Relaxed structures: In0.5625Al0.4375As/InAs0.5625P0.4375 on InAs0.5625P0.4375(001)

Each layer is strained to the substrate's lattice, and an alloy is one quasirandom cell.

Bulk In0.5625Al0.4375As, strained in its (001) plane (7 Al, 16 As and 9 In atoms), relaxed in r2SCAN+rVV10:
32
Lattice="8.4825 0 0 0 8.4825 0 0 0 11.5666" pbc="T T T"
Al 4.277 4.274 0.77
In 8.447 4.275 0.777
In 4.277 8.445 0.779
In 8.444 8.441 0.784
As 2.22 4.355 2.144
As 6.261 4.242 2.26
As 2.121 8.376 2.287
As 6.359 0 2.401
In 2.136 2.173 3.641
Al 6.345 2.17 3.65
Al 2.137 6.313 3.631
Al 6.345 6.315 3.641
As -0.001 6.247 4.945
As 4.241 6.261 4.972
As 4.351 2.218 5.087
As 8.373 2.227 5.058
Al 8.45 4.273 6.444
In 8.443 8.445 6.449
Al 4.273 4.275 6.45
In 4.276 8.446 6.454
As 2.121 4.244 7.722
As 6.361 4.357 7.837
As 2.127 0.004 7.925
As 6.35 8.38 8.041
In 2.144 2.182 9.371
In 6.342 2.18 9.373
In 2.143 6.306 9.368
Al 6.346 6.312 9.37
As 4.355 6.248 10.844
As 8.376 6.348 10.755
As 0.003 2.125 10.873
As 4.243 2.227 10.96

A superlattice of the two layers (11 Al, 39 As, 37 In and 9 P atoms), relaxed in r2SCAN:
96
Lattice="8.4825 0 0 0 8.4825 0 0 0 35.3513" pbc="T T T"
Al 4.267 4.302 0.736
In 8.45 4.258 0.759
In 4.258 8.431 0.808
In 8.46 8.461 0.84
As 2.221 4.345 2.137
As 6.254 4.249 2.233
As 2.126 8.389 2.338
As 6.349 0 2.415
Al 6.336 2.179 3.642
Al 2.135 6.302 3.635
Al 6.344 6.31 3.639
In 2.143 2.188 3.666
As 8.479 6.243 4.945
As 4.242 6.254 4.973
As 4.359 2.222 5.1
As 8.364 2.23 5.055
Al 8.446 4.272 6.442
In 8.439 8.445 6.449
Al 4.274 4.276 6.454
In 4.276 8.442 6.457
As 2.119 4.245 7.714
As 6.361 4.359 7.833
As 2.125 0.006 7.929
As 6.349 8.38 8.049
In 2.143 2.192 9.371
In 6.344 2.19 9.374
In 2.142 6.301 9.366
Al 6.347 6.305 9.368
As 4.356 6.231 10.839
As 8.375 6.327 10.751
As 0.003 2.143 10.876
As 4.243 2.243 10.96
In 4.283 8.443 12.308
In 8.438 8.436 12.314
Al 4.276 4.276 12.363
In 8.446 4.278 12.377
As 2.223 4.361 13.754
As 2.121 8.365 13.79
As 6.359 0 13.925
As 6.257 4.245 13.87
In 2.133 2.126 15.179
Al 6.346 2.134 15.217
Al 2.142 6.359 15.202
Al 6.342 6.352 15.213
As 0 6.354 16.498
As 4.242 6.377 16.543
As 4.336 2.109 16.623
As 8.385 2.127 16.599
In 4.253 4.264 18.11
In 8.472 4.274 18.112
In 8.43 8.449 18.116
In 4.292 8.462 18.152
As 2.124 4.253 19.642
As 2.114 8.471 19.628
P 6.368 8.453 19.641
As 6.36 4.267 19.656
In 6.364 2.073 21.1
In 2.119 2.115 21.168
In 2.159 6.368 21.206
In 6.33 6.406 21.171
As 4.266 2.114 22.676
As 8.458 2.114 22.682
P 4.261 6.37 22.671
As 8.47 6.368 22.691
In 8.438 0.001 24.232
In 8.432 4.24 24.222
In 4.291 4.29 24.167
In 4.286 8.435 24.177
As 2.135 4.256 25.691
P 6.346 4.256 25.695
As 2.137 8.467 25.688
P 6.346 8.467 25.693
In 6.321 2.119 27.119
In 2.168 2.113 27.205
In 6.362 6.364 27.166
In 2.119 6.369 27.253
P 4.27 2.11 28.645
P 4.267 6.369 28.647
As 8.46 2.102 28.663
P 8.456 6.379 28.662
In 4.255 4.238 30.067
In 8.473 4.288 30.126
In 4.29 8.481 30.104
In 8.432 8.434 30.195
As 6.342 4.243 31.638
As 2.143 4.254 31.623
As 2.159 8.464 31.646
P 6.321 8.47 31.656
In 6.333 2.082 33.13
In 6.284 6.389 33.143
In 2.15 2.126 33.157
In 2.204 6.349 33.203
As 8.475 2.092 34.642
As 8.462 6.387 34.601
As 4.25 2.205 34.746
P 4.271 6.278 34.728
